Relaxed structures: I4/mmm In(001) on Pm-3m Ni3Si(100)

1 cell of In(001) on 1 of Ni3Si(100), with [010] along [010]; the film is strained by +4.6% and +4.6% in the plane and −7.3% along its normal. The learned potential PET-MAD placed the film on the substrate, for up to three pairs of terminations. DFT then relaxed up to 6 Å on each side of the interface, with the rest of the substrate held and the rest of the film rigid, and the same atoms of each slab alone.

The interface (In5Ni12Si4), relaxed in r2SCAN+rVV10:
21
Lattice="3.4579 0 0 0 3.4579 0 0 0 35.84" pbc="T T F"
Ni 1.73 1.729 6.591
Si 0 0.001 6.726
Ni 1.728 0.002 8.341
Ni 3.457 1.73 8.34
Si 0.002 0 10.085
Ni 1.728 1.729 10.071
Ni 1.729 0 11.791
Ni 0 1.729 11.791
Si 0 0 13.52
Ni 1.729 1.729 13.52
Ni 1.729 0 15.239
Ni 0 1.729 15.239
Ni 1.729 1.729 16.932
Si 0 0 17.003
Ni 1.73 0 18.636
Ni 0 1.729 18.636
In 1.729 1.73 20.613
In 3.453 0.011 22.73
In 1.688 1.75 24.974
In 3.418 0.016 27.158
In 1.689 1.749 29.342

The strained slab of I4/mmm In(001) alone (In5), relaxed in r2SCAN+rVV10:
5
Lattice="3.4579 0 0 0 3.4579 0 0 0 22.4" pbc="T T F"
In 1.682 1.752 6.737
In 3.411 0.025 8.99
In 1.682 1.754 11.203
In 3.412 0.019 13.387
In 1.683 1.752 15.572

The interface (In5Ni12Si4), relaxed in r2SCAN+rVV10:
21
Lattice="3.4579 0 0 0 3.4579 0 0 0 36" pbc="T T F"
Ni 1.728 0.001 6.516
Ni 3.457 1.729 6.516
Si 0.001 0.001 8.116
Ni 1.728 1.73 8.159
Ni 1.728 0 9.869
Ni 3.458 1.729 9.869
Si 0 0 11.584
Ni 1.729 1.729 11.584
Ni 1.729 0 13.313
Ni 0 1.729 13.313
Si 0 0.001 15.005
Ni 1.729 1.731 15.051
Ni 1.728 0.005 16.771
Ni 3.457 1.733 16.785
Si 3.457 0.004 18.347
Ni 1.728 1.738 18.606
In 1.727 0.069 20.676
In 3.447 2.719 23.012
In 1.705 0.966 25.145
In 3.435 2.69 27.329
In 1.706 0.965 29.514
